Relaxed point defects in Be2Ge2As3P (C2)

Each is one defect in a periodic cell, named by the atoms that it adds and removes. Nearby atoms may have rearranged, and its site needn't be the most stable one. Unless it was free, the lattice is the bulk crystal's, which may come from another functional.

Ge in place of one As atom (As47Be32Ge33P16, charge -1), relaxed in r2SCAN:
128
Lattice="4.7479 10.7013 -9.5715 -4.7479 10.7013 9.5715 14.3588 0 -4.8018" pbc="T T T"
Be 17.316 10.712 -13.705
Ge 16.173 13.29 -11.42
As 14.26 12.003 -10.645
As 16.727 9.473 -9.596
As 10.725 12.144 -9.581
As 16.722 14.814 -9.601
Be 14.938 5.341 -8.912
Be 8.956 8.027 -8.914
Be 14.944 10.703 -8.928
Be 8.935 13.371 -8.912
Be 14.946 16.05 -8.923
As 13.222 9.319 -8.532
As 7.202 12.008 -8.511
As 13.217 14.671 -8.536
Ge 11.325 10.619 -7.773
Ge 11.321 15.972 -7.77
P 9.564 9.191 -7.18
P 3.592 11.862 -7.169
P 9.558 14.543 -7.184
Ge 13.803 2.644 -6.564
Ge 13.78 7.937 -6.617
Ge 7.789 10.631 -6.627
Ge 13.781 13.3 -6.62
Ge 7.773 15.971 -6.608
Ge 13.784 18.654 -6.618
As 11.871 6.652 -5.854
As 11.882 11.996 -5.853
As 11.883 17.348 -5.853
As 5.896 9.321 -5.845
As 5.89 14.654 -5.846
Be 10.142 8.026 -5.447
Be 4.153 10.698 -5.436
Be 10.14 13.374 -5.444
Ge 14.346 4.207 -4.814
As 8.363 6.784 -4.794
As 14.349 9.457 -4.806
As 8.353 12.139 -4.801
As 14.349 14.814 -4.807
As 8.356 17.489 -4.798
As 14.348 20.173 -4.806
Be 6.577 2.673 -4.124
Be 12.56 5.371 -4.132
Be 6.581 8.019 -4.131
Be 12.573 10.698 -4.137
Be 6.581 13.384 -4.129
Be 12.569 16.05 -4.135
Be 6.578 18.727 -4.128
As 10.861 3.976 -3.757
As 10.846 20.023 -3.75
As 4.852 6.646 -3.739
As 10.849 9.317 -3.747
As 4.858 11.998 -3.741
As 10.844 14.669 -3.745
As 4.849 17.349 -3.743
Ge 8.961 5.256 -2.984
Ge 2.951 7.951 -2.987
Ge 8.952 10.62 -2.991
Ge 2.958 13.299 -2.986
Ge 8.953 15.977 -2.981
Ge 2.961 18.656 -2.973
Ge 8.951 21.323 -2.985
P 7.189 3.845 -2.398
P 1.208 6.517 -2.388
P 7.191 9.187 -2.398
P 1.198 11.865 -2.391
P 7.192 14.545 -2.399
P 1.2 17.219 -2.391
P 7.187 19.895 -2.396
Ge 5.406 5.259 -1.826
Ge 11.419 7.953 -1.823
Ge 5.416 10.625 -1.823
Ge 11.409 13.302 -1.824
Ge 5.416 15.978 -1.827
Ge 11.405 18.656 -1.832
Ge 5.411 21.33 -1.822
As 3.497 3.979 -1.05
As 9.514 6.646 -1.07
As 3.517 9.32 -1.062
As 9.505 11.997 -1.07
As 3.518 14.67 -1.063
As 9.512 17.347 -1.059
As 3.512 20.029 -1.052
Be 7.766 2.67 -0.661
Be 7.769 8.015 -0.657
Be 7.768 13.381 -0.66
Be 1.779 16.048 -0.65
Be 7.768 18.723 -0.656
Be 1.785 5.371 -0.648
Be 1.775 10.695 -0.649
As 5.979 6.784 -0.016
As 11.971 9.474 -0.015
As 5.986 12.141 -0.012
As 11.977 14.814 -0.011
As 5.983 17.487 -0.009
Be 10.194 10.7 0.648
Be 4.212 8.034 0.664
Be 4.207 13.376 0.658
As 2.498 6.657 1.047
As 8.468 9.318 1.034
As 2.479 11.995 1.046
As 8.473 14.649 1.037
As 2.48 17.348 1.044
Ge 0.552 2.65 1.752
Ge 0.589 7.936 1.808
Ge 6.582 10.628 1.81
Ge 0.585 13.297 1.809
Ge 6.594 15.965 1.799
Ge 0.584 18.651 1.808
P -1.183 6.517 2.396
P 4.821 9.196 2.39
P -1.176 11.865 2.398
P 10.783 11.862 2.371
P 4.821 14.541 2.389
P -1.179 17.218 2.397
Ge 3.042 10.624 2.964
Ge 3.047 15.977 2.96
As 1.14 9.321 3.725
As 7.151 12 3.706
As 1.146 14.672 3.727
Be -0.589 5.342 4.132
Be 5.393 8.023 4.13
Be -0.597 10.701 4.144
Be 5.406 13.366 4.128
Be -0.598 16.047 4.138
As 3.608 12.142 4.774
As 0.096 12.005 5.839
Ge -1.812 13.288 6.613
Be -2.973 10.715 8.921

Ge in place of one As atom (As47Be32Ge33P16, charge +1), relaxed in r2SCAN:
128
Lattice="4.7479 10.7013 -9.5715 -4.7479 10.7013 9.5715 14.3588 0 -4.8018" pbc="T T T"
Be 17.336 10.706 -13.713
Ge 16.18 13.281 -11.411
As 14.259 11.997 -10.641
As 16.719 9.465 -9.593
As 10.726 12.141 -9.583
As 16.723 14.806 -9.592
Be 14.938 5.338 -8.938
Be 8.961 8.018 -8.917
Be 14.948 10.703 -8.927
Be 8.943 13.365 -8.91
Be 14.949 16.042 -8.924
As 13.216 9.32 -8.538
As 7.214 11.979 -8.514
As 13.217 14.661 -8.531
Ge 11.324 10.622 -7.775
Ge 5.329 13.32 -7.795
Ge 11.324 15.963 -7.766
P 15.538 6.511 -7.199
P 9.563 9.184 -7.181
P 3.587 11.845 -7.162
P 9.557 14.531 -7.18
Ge 13.774 7.951 -6.62
Ge 7.793 10.611 -6.617
Ge 13.781 13.291 -6.616
Ge 7.781 15.95 -6.592
Ge 13.786 18.634 -6.616
As 11.864 6.659 -5.858
As 5.894 9.305 -5.842
As 11.88 11.991 -5.849
As 5.884 14.643 -5.827
As 11.882 17.34 -5.847
Be 10.139 8.03 -5.452
Be 4.163 10.686 -5.437
Be 10.14 13.363 -5.446
Ge 14.295 4.156 -4.775
As 8.359 6.775 -4.796
As 14.341 9.464 -4.803
As 8.349 12.129 -4.797
As 14.348 14.811 -4.804
As 8.357 17.487 -4.794
As 14.353 20.158 -4.807
Be 6.589 2.674 -4.13
Be 12.569 5.431 -4.128
Be 6.588 8.014 -4.133
Be 12.566 10.698 -4.135
Be 6.584 13.369 -4.123
Be 12.571 16.041 -4.137
Be 6.582 18.722 -4.13
As 10.881 3.954 -3.761
As 10.849 20.02 -3.753
As 4.842 6.629 -3.737
As 10.837 9.312 -3.741
As 4.85 11.981 -3.733
As 10.842 14.659 -3.746
As 4.852 17.338 -3.74
Ge 8.976 5.262 -2.99
Ge 2.957 7.948 -2.99
Ge 8.947 10.618 -2.989
Ge 2.96 13.293 -2.98
Ge 8.953 15.968 -2.987
Ge 2.963 18.644 -2.979
Ge 8.957 21.322 -2.991
P 7.192 3.834 -2.396
P 7.183 9.175 -2.394
P 1.195 11.862 -2.387
P 7.19 14.534 -2.394
P 1.201 17.208 -2.389
P 7.191 19.889 -2.398
Ge 5.409 5.256 -1.828
Ge 11.405 7.959 -1.815
Ge 5.415 10.609 -1.822
Ge 11.407 13.289 -1.831
Ge 5.421 15.968 -1.825
Ge 11.414 18.646 -1.838
Ge 5.418 21.319 -1.822
As 9.509 6.636 -1.062
As 3.503 9.309 -1.056
As 9.504 11.986 -1.062
As 3.52 14.666 -1.058
As 9.511 17.346 -1.068
As 3.519 20.015 -1.055
As 3.478 3.958 -1.043
Be 7.773 2.669 -0.664
Be 1.819 5.407 -0.694
Be 7.766 8.006 -0.667
Be 1.773 10.694 -0.653
Be 7.767 13.365 -0.672
Be 1.781 16.04 -0.655
Be 7.772 18.72 -0.665
As 5.966 6.769 -0.005
As 11.973 9.47 -0.008
As 5.977 12.129 -0.009
As 11.972 14.808 -0.016
As 5.986 17.484 -0.009
Be 4.209 8.021 0.647
Be 10.198 10.686 0.642
Be 4.206 13.37 0.655
As 8.464 9.297 1.038
As 2.475 11.99 1.046
As 8.468 14.642 1.028
As 2.482 17.337 1.044
As 2.449 6.624 1.072
Ge 0.572 7.959 1.816
Ge 6.588 10.619 1.796
Ge 0.583 13.295 1.806
Ge 6.591 15.964 1.796
Ge 0.588 18.64 1.801
P -1.194 6.529 2.418
P 4.808 9.184 2.396
P -1.179 11.861 2.401
P 4.821 14.535 2.384
P -1.177 17.21 2.396
Ge 3.044 10.625 2.962
Ge 9.09 13.327 2.964
Ge 3.047 15.964 2.956
As 1.143 9.326 3.738
As 7.16 11.999 3.715
As 1.145 14.665 3.728
Be -0.589 5.335 4.131
Be 5.398 8.016 4.123
Be -0.596 10.701 4.138
Be 5.424 13.367 4.107
Be -0.595 16.038 4.124
As 3.619 12.144 4.776
As 0.11 11.994 5.837
Ge -1.795 13.285 6.591
P -3.556 11.842 7.168
Be -2.964 10.694 8.913
